Relaxed point defects in SiGaTe (P-3m1)

Each is one defect in a periodic cell, named by the atoms that it adds and removes. Nearby atoms may have rearranged, and its site needn't be the most stable one. Unless it was free, the lattice is the bulk crystal's, which may come from another functional.

Te in place of one Ga atom (Ga27Si28Te29, charge -3), relaxed in r2SCAN+rVV10:
84
Lattice="-7.9644 -6.8974 0 1.9911 -10.346 0 -1.9911 -3.4487 23.2886" pbc="T T T"
Si -5.937 -17.256 1.208
Si -3.945 -13.812 1.182
Si -5.939 -10.366 1.193
Si -1.952 -10.36 1.187
Si -3.95 -6.914 1.199
Si 0.04 -6.916 1.185
Si -1.961 -3.464 1.187
Si -5.919 -14.946 1.907
Si -3.924 -11.511 1.886
Si 0.044 -11.507 1.901
Si -5.926 -8.061 1.916
Si -1.943 -8.053 1.891
Si -3.934 -4.606 1.902
Si 0.041 -4.61 1.881
Ga -5.921 -14.898 4.3
Ga -3.917 -11.479 4.263
Ga 0.033 -11.475 4.286
Ga -5.923 -8.034 4.304
Ga -1.943 -8.039 4.273
Ga -3.935 -4.568 4.288
Ga 0.048 -4.58 4.263
Te -5.909 -12.588 5.584
Te -1.936 -12.623 5.61
Te -7.926 -9.189 5.577
Te -3.906 -9.197 5.577
Te 0.062 -9.177 5.584
Te -5.911 -5.723 5.588
Te -1.932 -5.736 5.57
Te -5.883 -8.127 8.64
Te -5.943 -14.858 8.741
Te -1.942 -8.071 8.998
Te -8.026 -11.499 9.149
Te 0.171 -11.328 9.196
Te -3.948 -4.52 9.151
Te -3.955 -11.55 9.294
Ga -4.057 -6.972 10.123
Ga 0.125 -7.036 10.243
Ga -6.026 -10.186 10.255
Ga -4.14 -13.987 10.368
Ga -1.911 -10.316 10.384
Ga -1.965 -3.269 10.406
Te -5.375 -17.354 11.317
Ga -4.624 -7.008 12.524
Ga -6.207 -10.248 12.703
Ga -0.113 -7 12.673
Ga -4.178 -13.945 12.806
Ga -2.113 -10.276 12.8
Ga -2.071 -3.43 12.81
Ga -6.141 -17.273 13.711
Te -2.284 -5.874 13.746
Te -6.162 -12.632 13.983
Te -2.161 -12.643 14.005
Te -4.197 -9.177 14.042
Te -0.316 -9.075 14.373
Te -3.972 -15.991 14.531
Te -8.125 -9.439 14.464
Te -5.964 -15.003 17.731
Te -1.948 -15.005 17.729
Te -7.956 -11.589 17.746
Te -3.973 -11.562 17.72
Te 0.007 -11.544 17.737
Te -5.967 -8.117 17.735
Te -2.004 -8.091 17.767
Ga -3.946 -16.152 19.02
Ga -7.95 -16.142 19.044
Ga -5.946 -12.711 19.044
Ga -1.971 -12.711 19.033
Ga -7.95 -9.276 19.03
Ga -3.972 -9.271 19.049
Ga -1.965 -5.803 19.081
Si -7.941 -16.135 21.431
Si -3.954 -16.134 21.408
Si -5.944 -12.687 21.427
Si -1.962 -12.687 21.42
Si -7.943 -9.243 21.417
Si -3.964 -9.244 21.432
Si -1.961 -5.787 21.457
Si -5.936 -17.282 22.12
Si -7.924 -13.83 22.135
Si -3.937 -13.83 22.128
Si -5.94 -10.383 22.136
Si -1.951 -10.385 22.128
Si -3.947 -6.934 22.13
Si -1.953 -3.479 22.145

One interstitial Ga atom (Ga65Si64Te64, charge +1), relaxed in r2SCAN+rVV10:
193
Lattice="15.9288 0 0 7.9644 13.7947 0 0 0 23.2886" pbc="T T T"
Si 0.004 0.001 1.179
Si 7.967 0.001 1.186
Si 11.943 -0.001 1.177
Si 1.996 3.457 1.176
Si 5.984 3.454 1.165
Si 9.95 3.455 1.165
Si 13.939 3.457 1.177
Si 3.985 6.899 1.186
Si 7.968 6.889 1.165
Si 11.95 6.899 1.186
Si 15.932 6.901 1.187
Si 5.972 10.342 1.177
Si 9.964 10.342 1.177
Si 13.942 10.347 1.187
Si 17.921 10.346 1.188
Si 11.957 13.793 1.176
Si 3.995 2.306 1.879
Si 7.97 2.303 1.905
Si 11.942 2.307 1.878
Si 15.934 2.306 1.891
Si 5.98 5.749 1.905
Si 9.96 5.75 1.907
Si 13.943 5.753 1.914
Si 17.925 5.753 1.914
Si 7.97 9.188 1.878
Si 11.955 9.198 1.915
Si 15.933 9.199 1.919
Si 19.914 9.198 1.914
Si 9.965 12.645 1.891
Si 13.945 12.646 1.914
Si 17.922 12.646 1.915
Si 21.904 12.646 1.889
Ga 7.978 2.314 4.294
Ga 15.947 2.337 4.272
Ga 4.073 2.351 4.258
Ga 11.879 2.353 4.257
Ga 5.992 5.753 4.294
Ga 9.963 5.753 4.298
Ga 13.952 5.758 4.304
Ga 17.933 5.76 4.304
Ga 7.979 9.112 4.257
Ga 11.962 9.206 4.305
Ga 15.939 9.204 4.31
Ga 19.92 9.203 4.305
Ga 9.998 12.641 4.273
Ga 21.892 12.639 4.27
Ga 13.953 12.653 4.304
Ga 17.928 12.651 4.305
Te 2.048 1.181 5.531
Te 13.906 1.185 5.521
Te 7.979 11.45 5.52
Te 5.996 1.161 5.601
Te 9.959 1.16 5.603
Te 4.002 4.612 5.601
Te 7.977 4.606 5.605
Te 11.956 4.612 5.604
Te 15.944 4.608 5.611
Te 5.984 8.046 5.602
Te 9.973 8.049 5.606
Te 13.947 8.052 5.611
Te 17.933 8.055 5.611
Te 11.963 11.504 5.613
Te 15.94 11.504 5.611
Te 19.922 11.503 5.609
Ga 0.003 0.004 7.409
Te 3.98 2.3 9.161
Te 7.965 2.303 9.182
Te 11.943 2.305 9.165
Te 5.976 5.744 9.183
Te 9.955 5.747 9.184
Te 13.937 5.74 9.199
Te 17.922 5.739 9.199
Te 7.967 9.195 9.166
Te 11.937 9.203 9.2
Te 15.928 9.196 9.178
Te 19.924 9.204 9.205
Te 13.926 12.655 9.197
Te 17.928 12.654 9.2
Te 15.927 2.307 9.358
Te 9.963 12.647 9.355
Te 21.9 12.653 9.35
Ga 7.963 0.008 10.486
Ga 11.892 0.064 10.548
Ga 5.973 3.446 10.479
Ga 2.069 3.471 10.549
Ga 9.955 3.451 10.487
Ga 13.858 3.472 10.548
Ga 3.989 6.896 10.491
Ga 7.965 6.897 10.484
Ga 11.942 6.897 10.494
Ga 15.931 6.903 10.493
Ga 6.001 10.28 10.547
Ga 9.934 10.275 10.548
Ga 13.942 10.349 10.492
Ga 17.916 10.347 10.493
Ga 4.038 0.063 10.551
Ga 0.003 0.003 10.702
Ga 7.963 0.002 12.902
Ga 5.964 3.443 12.897
Ga 9.961 3.446 12.905
Ga 7.964 6.904 12.903
Ga 11.943 6.895 12.911
Ga 15.927 6.904 12.906
Ga 19.909 6.897 12.908
Ga 13.942 10.343 12.905
Ga 17.914 10.341 12.906
Ga 3.977 0.02 12.963
Ga 11.945 0.025 12.962
Ga 2.005 3.44 12.961
Ga 13.914 3.438 12.961
Ga 5.988 10.335 12.961
Ga 9.932 10.332 12.962
Ga 15.924 -0.001 13.096
Te 5.988 1.159 14.224
Te 9.935 1.16 14.225
Te 3.999 4.609 14.223
Te 7.96 4.598 14.179
Te 11.928 4.609 14.233
Te 15.924 4.605 14.204
Te 5.972 8.026 14.223
Te 9.954 8.027 14.229
Te 13.935 8.047 14.204
Te 17.919 8.047 14.207
Te 11.948 11.491 14.202
Te 15.929 11.499 14.202
Te 19.905 11.497 14.202
Te 2.012 1.166 14.3
Te 13.91 1.168 14.303
Te 7.961 11.465 14.303
Te 3.974 2.289 17.717
Te 7.954 2.287 17.705
Te 11.933 2.288 17.715
Te 15.917 2.288 17.715
Te 5.961 5.739 17.703
Te 9.95 5.742 17.702
Te 13.929 5.738 17.707
Te 17.906 5.738 17.708
Te 7.952 9.183 17.715
Te 11.937 9.186 17.706
Te 15.917 9.184 17.709
Te 19.896 9.186 17.706
Te 9.944 12.632 17.715
Te 13.927 12.632 17.709
Te 17.907 12.631 17.707
Te 21.888 12.632 17.715
Ga 1.981 1.138 19.005
Ga 5.967 1.137 19.002
Ga 9.941 1.135 19.002
Ga 13.925 1.138 19.006
Ga 3.972 4.593 19.001
Ga 7.957 4.591 18.988
Ga 11.937 4.59 19
Ga 15.918 4.589 19.003
Ga 5.956 8.034 19.001
Ga 9.948 8.037 19.001
Ga 13.927 8.036 19.003
Ga 17.908 8.036 19.004
Ga 7.952 11.483 19.006
Ga 11.938 11.482 19.003
Ga 15.918 11.482 19.004
Ga 19.895 11.481 19.004
Si 1.991 1.145 21.391
Si 5.975 1.144 21.388
Si 9.951 1.144 21.387
Si 13.936 1.146 21.392
Si 3.981 4.596 21.387
Si 7.963 4.594 21.37
Si 11.945 4.597 21.387
Si 15.927 4.597 21.39
Si 5.969 8.04 21.387
Si 9.956 8.04 21.387
Si 13.936 8.042 21.391
Si 17.919 8.042 21.392
Si 7.963 11.49 21.392
Si 11.948 11.489 21.39
Si 15.928 11.491 21.392
Si 19.907 11.489 21.391
Si 1.993 3.448 22.108
Si 5.977 3.447 22.099
Si 9.952 3.448 22.099
Si 13.937 3.448 22.109
Si 3.982 6.894 22.117
Si 7.965 6.889 22.099
Si 11.948 6.895 22.117
Si 15.929 6.896 22.117
Si 5.972 10.34 22.109
Si 9.958 10.34 22.109
Si 13.94 10.342 22.117
Si 17.919 10.342 22.118
Si 7.966 13.792 22.111
Si 11.95 13.791 22.109
Si 15.93 13.79 22.117
Si 19.909 13.791 22.109

Si in place of one Ga atom (Ga63Si65Te64, charge +1), relaxed in r2SCAN+rVV10:
192
Lattice="15.9288 0 0 7.9644 13.7947 0 0 0 23.2886" pbc="T T T"
Si 3.994 0 1.179
Si 11.948 0.001 1.181
Si 2.009 3.461 1.196
Si 5.988 3.455 1.176
Si 9.949 3.455 1.175
Si 13.929 3.461 1.195
Si 3.994 6.909 1.175
Si 7.969 6.901 1.185
Si 11.942 6.908 1.175
Si 15.932 6.909 1.177
Si 5.977 10.339 1.175
Si 9.963 10.338 1.174
Si 13.946 10.353 1.176
Si 17.92 10.352 1.177
Si 7.97 13.782 1.196
Si 15.936 13.793 1.177
Si 4 2.304 1.893
Si 7.97 2.295 1.909
Si 11.939 2.305 1.892
Si 15.934 2.304 1.911
Si 5.977 5.753 1.907
Si 9.96 5.752 1.91
Si 13.936 5.766 1.89
Si 17.929 5.767 1.892
Si 7.97 9.203 1.908
Si 11.96 9.206 1.908
Si 15.933 9.206 1.909
Si 19.909 9.207 1.908
Si 9.97 12.639 1.89
Si 13.947 12.649 1.91
Si 17.925 12.649 1.911
Si 21.902 12.638 1.893
Ga 4.032 2.342 4.272
Ga 7.974 2.31 4.301
Ga 11.917 2.342 4.271
Si 15.942 2.308 4.278
Ga 6.001 5.762 4.297
Ga 9.95 5.764 4.299
Ga 13.9 5.78 4.269
Ga 17.973 5.777 4.271
Ga 7.974 9.188 4.298
Ga 11.952 9.197 4.3
Ga 15.941 9.207 4.296
Ga 19.929 9.2 4.3
Ga 9.963 12.602 4.27
Ga 21.923 12.6 4.272
Ga 13.953 12.652 4.297
Ga 17.933 12.653 4.299
Te 1.944 1.189 5.507
Te 14.002 1.191 5.504
Te 15.932 4.542 5.508
Te 5.969 1.154 5.606
Te 9.978 1.157 5.609
Te 3.994 4.614 5.6
Te 7.975 4.601 5.608
Te 11.953 4.612 5.602
Te 13.96 8.048 5.609
Te 17.921 8.047 5.608
Te 5.98 8.053 5.608
Te 9.965 8.058 5.609
Te 7.979 11.498 5.601
Te 11.954 11.513 5.606
Te 15.942 11.505 5.602
Te 19.927 11.514 5.608
Te 3.978 2.296 9.139
Te 7.966 2.296 9.139
Te 11.953 2.297 9.138
Te 15.928 2.3 9.143
Te 5.972 5.747 9.141
Te 9.957 5.747 9.142
Te 13.943 5.745 9.14
Te 17.915 5.745 9.139
Te 7.965 9.2 9.141
Te 11.951 9.199 9.139
Te 15.929 9.197 9.144
Te 19.908 9.199 9.14
Te 13.941 12.645 9.143
Te 17.921 12.646 9.142
Te 9.957 12.652 9.14
Te 21.903 12.653 9.138
Ga 0.003 0.002 10.44
Ga 3.987 0 10.44
Ga 7.969 0.001 10.44
Ga 11.949 0.001 10.439
Ga 1.993 3.449 10.44
Ga 5.976 3.448 10.436
Ga 9.958 3.448 10.436
Ga 13.94 3.449 10.441
Ga 3.983 6.899 10.436
Ga 7.966 6.899 10.436
Ga 11.95 6.9 10.436
Ga 15.932 6.899 10.44
Ga 5.974 10.349 10.436
Ga 9.96 10.348 10.436
Ga 13.942 10.348 10.441
Ga 17.922 10.348 10.44
Ga 5.969 3.446 12.849
Ga 9.956 3.447 12.849
Ga 7.963 6.897 12.848
Ga 11.948 6.896 12.849
Ga 19.907 6.895 12.849
Ga 9.955 10.348 12.849
Ga 21.901 10.348 12.849
Ga 3.98 -0.001 12.852
Ga 7.963 -0.001 12.852
Ga 1.99 3.448 12.852
Ga 13.934 3.449 12.852
Ga 15.926 6.898 12.852
Ga 13.935 10.345 12.853
Ga 17.918 10.345 12.852
Ga 19.909 13.793 12.851
Ga 23.89 13.793 12.852
Te 1.99 1.149 14.147
Te 5.973 1.149 14.147
Te 9.957 1.149 14.146
Te 13.937 1.15 14.146
Te 3.983 4.598 14.148
Te 7.965 4.598 14.142
Te 11.946 4.599 14.148
Te 15.929 4.599 14.146
Te 5.973 8.047 14.142
Te 9.957 8.047 14.142
Te 13.938 8.047 14.148
Te 17.92 8.046 14.147
Te 7.966 11.495 14.148
Te 11.947 11.497 14.148
Te 15.929 11.495 14.148
Te 19.913 11.495 14.147
Te 3.973 2.296 17.705
Te 7.958 2.295 17.7
Te 11.943 2.296 17.706
Te 15.922 2.294 17.71
Te 5.961 5.739 17.706
Te 9.955 5.74 17.707
Te 13.93 5.74 17.704
Te 17.911 5.738 17.705
Te 7.957 9.199 17.708
Te 11.943 9.194 17.698
Te 15.923 9.194 17.698
Te 19.905 9.193 17.7
Te 9.944 12.642 17.706
Te 13.933 12.642 17.698
Te 17.914 12.641 17.698
Te 21.899 12.641 17.707
Ga 1.984 1.145 18.999
Ga 5.965 1.145 18.993
Ga 9.948 1.145 18.993
Ga 13.929 1.144 19
Ga 3.968 4.591 19.006
Ga 7.957 4.594 18.993
Ga 11.944 4.591 19.006
Ga 15.919 4.594 18.999
Ga 5.965 8.042 18.992
Ga 9.95 8.044 18.991
Ga 13.932 8.043 18.992
Ga 17.911 8.042 18.992
Ga 7.956 11.497 19.008
Ga 11.94 11.494 18.992
Ga 15.922 11.492 18.994
Ga 19.902 11.492 18.994
Si 1.988 1.15 21.389
Si 5.972 1.148 21.384
Si 9.954 1.147 21.383
Si 13.936 1.149 21.39
Si 3.978 4.597 21.399
Si 7.961 4.601 21.382
Si 11.945 4.597 21.4
Si 15.925 4.597 21.389
Si 5.973 8.044 21.381
Si 9.95 8.045 21.379
Si 13.935 8.047 21.382
Si 17.916 8.047 21.382
Si 7.962 11.496 21.401
Si 11.945 11.496 21.382
Si 15.926 11.495 21.385
Si 19.908 11.496 21.385
Si 3.98 0.002 22.109
Si 7.964 0.001 22.108
Si 11.945 0.001 22.111
Si 15.928 0.009 22.12
Si 5.975 3.448 22.108
Si 9.949 3.447 22.107
Si 13.942 3.446 22.119
Si 17.91 3.447 22.12
Si 7.963 6.899 22.113
Si 11.943 6.904 22.107
Si 15.925 6.899 22.107
Si 19.909 6.904 22.107
Si 9.958 10.344 22.106
Si 13.935 10.347 22.107
Si 17.918 10.347 22.108
Si 21.897 10.344 22.107

Te in place of one Si atom (Ga64Si63Te65, charge +2), relaxed in r2SCAN+rVV10:
192
Lattice="15.9288 0 0 7.9644 13.7947 0 0 0 23.2886" pbc="T T T"
Si 2.209 3.575 1.107
Si 13.726 3.585 1.107
Si 7.973 13.543 1.109
Si 7.971 0.002 1.18
Si 6.003 3.46 1.177
Si 9.93 3.463 1.176
Si 4.009 6.918 1.177
Si 7.967 6.899 1.182
Si 11.925 6.92 1.176
Si 15.935 6.923 1.168
Si 5.973 10.318 1.175
Si 9.964 10.315 1.175
Si 13.943 10.349 1.179
Si 17.926 10.351 1.179
Si 11.968 13.785 1.168
Si 19.904 13.792 1.169
Si 4.047 2.281 1.927
Si 7.97 2.296 1.921
Si 11.893 2.29 1.928
Si 5.984 5.753 1.92
Si 9.954 5.755 1.92
Si 13.931 5.82 1.929
Si 17.939 5.814 1.928
Si 7.969 9.192 1.92
Si 11.96 9.205 1.924
Si 15.937 9.214 1.918
Si 19.912 9.204 1.921
Si 10.011 12.602 1.93
Si 13.955 12.644 1.919
Si 17.921 12.647 1.917
Si 21.864 12.604 1.929
Te 15.931 2.3 2.002
Ga 4.03 2.326 4.315
Ga 7.977 2.31 4.308
Ga 11.921 2.335 4.316
Ga 5.996 5.763 4.309
Ga 9.951 5.76 4.309
Ga 13.904 5.784 4.317
Ga 17.968 5.78 4.315
Ga 7.972 9.189 4.309
Ga 11.953 9.201 4.312
Ga 15.941 9.214 4.306
Ga 19.927 9.204 4.308
Ga 9.966 12.602 4.318
Ga 13.955 12.649 4.306
Ga 21.915 12.607 4.317
Ga 17.928 12.65 4.304
Ga 15.944 2.31 4.72
Te 2.087 1.101 5.648
Te 5.994 1.15 5.609
Te 13.867 1.11 5.647
Te 9.961 1.151 5.609
Te 3.998 4.608 5.614
Te 7.973 4.603 5.612
Te 11.947 4.615 5.621
Te 15.934 4.711 5.645
Te 5.982 8.055 5.613
Te 9.966 8.053 5.61
Te 13.952 8.069 5.616
Te 17.929 8.069 5.611
Te 7.975 11.49 5.62
Te 11.97 11.498 5.614
Te 15.943 11.506 5.612
Te 19.914 11.499 5.611
Te 3.985 2.301 9.146
Te 7.966 2.301 9.144
Te 11.945 2.3 9.147
Te 15.93 2.3 9.149
Te 5.976 5.749 9.141
Te 9.955 5.749 9.14
Te 13.936 5.75 9.146
Te 17.923 5.75 9.145
Te 7.964 9.195 9.142
Te 11.946 9.195 9.144
Te 15.93 9.195 9.144
Te 19.913 9.195 9.144
Te 9.956 12.643 9.146
Te 13.938 12.645 9.144
Te 17.921 12.645 9.145
Te 21.902 12.643 9.146
Ga 3.984 0.001 10.441
Ga 7.966 0.002 10.441
Ga 11.948 0.001 10.442
Ga 1.997 3.453 10.442
Ga 5.978 3.453 10.442
Ga 9.955 3.453 10.442
Ga 13.937 3.452 10.442
Ga 3.988 6.898 10.442
Ga 7.966 6.898 10.44
Ga 11.944 6.898 10.443
Ga 15.931 6.898 10.442
Ga 5.976 10.344 10.443
Ga 9.956 10.343 10.442
Ga 13.939 10.346 10.441
Ga 17.923 10.346 10.441
Ga 7.966 13.793 10.442
Ga 15.927 0.001 12.854
Ga 1.988 3.445 12.854
Ga 5.973 3.446 12.855
Ga 9.953 3.445 12.855
Ga 13.939 3.445 12.854
Ga 7.963 6.897 12.853
Ga 11.946 6.898 12.855
Ga 15.928 6.897 12.855
Ga 19.909 6.898 12.855
Ga 9.956 10.345 12.855
Ga 13.937 10.344 12.854
Ga 17.918 10.345 12.854
Ga 21.899 10.345 12.856
Ga 11.946 13.792 12.854
Ga 15.927 13.792 12.854
Ga 19.908 13.793 12.855
Te 3.981 4.597 14.146
Te 11.948 4.597 14.146
Te 7.964 11.497 14.148
Te 1.992 1.148 14.151
Te 5.973 1.148 14.152
Te 9.953 1.148 14.152
Te 13.936 1.148 14.152
Te 7.965 4.6 14.151
Te 15.929 4.598 14.15
Te 5.974 8.047 14.152
Te 9.954 8.047 14.151
Te 13.939 8.047 14.153
Te 17.919 8.048 14.152
Te 11.948 11.495 14.152
Te 15.928 11.495 14.151
Te 19.909 11.495 14.151
Te 3.976 2.294 17.699
Te 7.959 2.293 17.698
Te 11.938 2.293 17.7
Te 15.923 2.295 17.7
Te 5.966 5.742 17.696
Te 9.946 5.741 17.694
Te 13.927 5.743 17.697
Te 17.914 5.743 17.698
Te 7.957 9.188 17.694
Te 11.941 9.192 17.697
Te 15.923 9.193 17.692
Te 19.904 9.193 17.698
Te 9.948 12.636 17.698
Te 13.934 12.639 17.694
Te 17.911 12.638 17.693
Te 21.895 12.639 17.7
Ga 1.986 1.141 18.981
Ga 5.969 1.14 18.989
Ga 9.947 1.138 18.99
Ga 13.93 1.144 18.982
Ga 3.977 4.593 18.984
Ga 7.956 4.592 18.988
Ga 11.936 4.594 18.983
Ga 15.92 4.597 18.98
Ga 5.966 8.041 18.988
Ga 9.948 8.04 18.986
Ga 13.934 8.044 18.987
Ga 17.912 8.045 18.988
Ga 7.957 11.486 18.983
Ga 11.944 11.491 18.988
Ga 15.923 11.489 18.991
Ga 19.899 11.491 18.99
Si 2.003 1.138 21.374
Si 5.977 1.147 21.379
Si 9.949 1.149 21.38
Si 13.925 1.141 21.376
Si 3.995 4.604 21.379
Si 7.961 4.598 21.378
Si 11.927 4.607 21.376
Si 15.926 4.613 21.374
Si 5.973 8.042 21.378
Si 9.95 8.042 21.376
Si 13.932 8.05 21.378
Si 17.922 8.05 21.378
Si 7.963 11.473 21.376
Si 11.947 11.487 21.379
Si 15.928 11.494 21.382
Si 19.908 11.489 21.38
Si 1.989 3.447 22.064
Si 5.978 3.444 22.11
Si 9.948 3.446 22.109
Si 13.936 3.451 22.063
Si 7.963 6.895 22.111
Si 11.944 6.904 22.108
Si 15.929 6.91 22.102
Si 19.911 6.902 22.11
Si 5.969 10.34 22.108
Si 9.96 10.339 22.107
Si 13.94 10.346 22.111
Si 17.919 10.347 22.111
Si 7.965 13.791 22.064
Si 11.957 13.787 22.102
Si 15.929 13.793 22.112
Si 19.902 13.79 22.103

Ga in place of one Si atom (Ga65Si63Te64, charge -1), relaxed in r2SCAN+rVV10:
192
Lattice="15.9288 0 0 7.9644 13.7947 0 0 0 23.2886" pbc="T T T"
Si 3.979 0.012 1.188
Si 7.97 0.004 1.185
Si 11.957 0.01 1.188
Si 9.957 3.448 1.186
Si 2.016 3.466 1.191
Si 5.985 3.451 1.186
Si 13.925 3.464 1.191
Si 3.99 6.912 1.185
Si 7.972 6.905 1.179
Si 11.952 6.91 1.185
Si 15.936 6.892 1.196
Si 17.923 10.349 1.186
Si 9.968 10.353 1.187
Si 13.942 10.354 1.188
Si 21.903 10.351 1.186
Si 7.967 13.78 1.186
Si 3.995 2.322 1.902
Si 7.97 2.309 1.898
Si 11.948 2.32 1.902
Ga 15.936 2.307 1.904
Si 5.983 5.757 1.902
Si 9.962 5.753 1.902
Si 13.928 5.752 1.901
Si 17.946 5.754 1.902
Si 7.973 9.205 1.901
Si 11.949 9.202 1.898
Si 15.933 9.198 1.908
Si 19.922 9.204 1.899
Si 9.95 12.646 1.901
Si 21.916 12.643 1.9
Si 13.938 12.658 1.907
Si 17.93 12.653 1.906
Ga 3.974 2.299 4.296
Ga 7.976 2.31 4.287
Ga 11.981 2.306 4.295
Ga 15.941 2.319 4.307
Ga 17.913 5.746 4.296
Ga 5.983 5.756 4.291
Ga 9.975 5.756 4.29
Ga 13.979 5.751 4.294
Ga 7.979 9.215 4.29
Ga 11.964 9.211 4.286
Ga 15.943 9.204 4.297
Ga 19.921 9.206 4.287
Ga 9.964 12.686 4.294
Ga 13.946 12.654 4.296
Ga 17.934 12.654 4.295
Ga 21.914 12.687 4.293
Te 5.99 1.163 5.582
Te 9.962 1.164 5.58
Te 13.928 1.154 5.646
Te 3.993 4.61 5.584
Te 7.977 4.612 5.585
Te 11.966 4.617 5.584
Te 5.987 8.059 5.582
Te 9.97 8.06 5.581
Te 13.946 8.06 5.585
Te 17.936 8.057 5.588
Te 7.973 11.512 5.584
Te 11.952 11.505 5.584
Te 15.94 11.507 5.588
Te 19.925 11.501 5.582
Te 2.021 1.153 5.65
Te 15.943 4.636 5.654
Te 3.989 2.303 9.141
Te 7.965 2.3 9.14
Te 11.944 2.304 9.142
Te 15.932 2.301 9.14
Te 5.974 5.75 9.14
Te 9.955 5.75 9.14
Te 13.937 5.751 9.141
Te 17.925 5.75 9.138
Te 7.964 9.194 9.139
Te 11.945 9.196 9.141
Te 15.93 9.197 9.139
Te 19.913 9.196 9.14
Te 9.957 12.64 9.142
Te 13.938 12.645 9.141
Te 17.92 12.646 9.14
Te 21.905 12.64 9.142
Ga 0.004 0.001 10.437
Ga 3.984 0.002 10.436
Ga 7.967 0.002 10.438
Ga 11.951 0.002 10.436
Ga 1.997 3.451 10.437
Ga 5.978 3.452 10.441
Ga 9.956 3.452 10.44
Ga 13.941 3.451 10.437
Ga 3.986 6.898 10.44
Ga 7.966 6.898 10.44
Ga 11.949 6.898 10.44
Ga 15.933 6.897 10.437
Ga 5.977 10.344 10.44
Ga 9.956 10.344 10.44
Ga 13.94 10.346 10.438
Ga 17.924 10.346 10.438
Ga 3.977 -0.001 12.849
Ga 11.944 0 12.849
Ga 15.925 0 12.85
Ga 13.936 3.446 12.849
Ga 17.915 3.446 12.849
Ga 15.926 6.897 12.849
Ga 17.917 10.346 12.85
Ga 7.961 -0.001 12.85
Ga 5.968 3.446 12.852
Ga 9.953 3.447 12.851
Ga 7.96 6.898 12.852
Ga 11.943 6.898 12.852
Ga 19.907 6.897 12.851
Ga 9.953 10.346 12.852
Ga 13.935 10.346 12.85
Ga 21.899 10.346 12.852
Te 9.955 1.148 14.149
Te 3.978 4.598 14.149
Te 7.962 4.597 14.148
Te 11.948 4.598 14.148
Te 15.927 4.599 14.149
Te 13.938 8.048 14.149
Te 17.919 8.049 14.15
Te 7.964 11.498 14.15
Te 15.929 11.495 14.15
Te 19.909 11.497 14.149
Te 1.988 1.149 14.15
Te 5.97 1.147 14.15
Te 13.936 1.149 14.151
Te 5.97 8.048 14.151
Te 9.954 8.048 14.151
Te 11.946 11.496 14.15
Te 3.971 2.29 17.707
Te 7.955 2.292 17.704
Te 11.94 2.289 17.708
Te 15.921 2.293 17.72
Te 5.967 5.745 17.691
Te 9.948 5.747 17.69
Te 13.937 5.742 17.71
Te 17.906 5.743 17.709
Te 7.959 9.189 17.693
Te 11.942 9.193 17.704
Te 15.923 9.191 17.711
Te 19.903 9.195 17.703
Te 9.95 12.646 17.711
Te 13.929 12.639 17.71
Te 17.912 12.641 17.708
Te 21.892 12.648 17.708
Ga 1.981 1.147 19.026
Ga 5.962 1.146 19.006
Ga 9.946 1.147 19.006
Ga 13.929 1.148 19.025
Ga 3.979 4.597 18.994
Ga 7.957 4.597 18.994
Ga 11.932 4.596 18.994
Ga 15.921 4.59 19.025
Ga 5.967 8.043 18.997
Ga 9.948 8.042 18.999
Ga 13.929 8.041 19.007
Ga 17.916 8.042 19.007
Ga 7.954 11.485 18.994
Ga 11.936 11.49 19.008
Ga 15.92 11.491 19.006
Ga 19.904 11.493 19.006
Si 5.968 1.149 21.393
Si 9.954 1.149 21.394
Si 1.98 1.156 21.411
Si 13.942 1.157 21.41
Si 3.984 4.601 21.377
Si 7.962 4.598 21.385
Si 11.941 4.601 21.377
Si 15.928 4.591 21.41
Si 9.955 8.049 21.389
Si 13.941 8.046 21.394
Si 17.914 8.045 21.395
Si 5.971 8.05 21.387
Si 7.961 11.491 21.377
Si 11.945 11.499 21.395
Si 15.926 11.496 21.394
Si 19.906 11.499 21.393
Si 3.974 0.006 22.119
Si 7.962 0.003 22.115
Si 11.949 0.006 22.118
Si 2.007 3.462 22.13
Si 5.971 3.452 22.113
Si 9.954 3.452 22.113
Si 13.92 3.463 22.129
Si 7.963 6.9 22.109
Si 11.947 6.899 22.112
Si 15.928 6.893 22.127
Si 19.911 6.9 22.112
Si 9.953 10.35 22.114
Si 13.936 10.347 22.118
Si 17.918 10.347 22.116
Si 21.9 10.351 22.114
Si 7.961 13.777 22.126
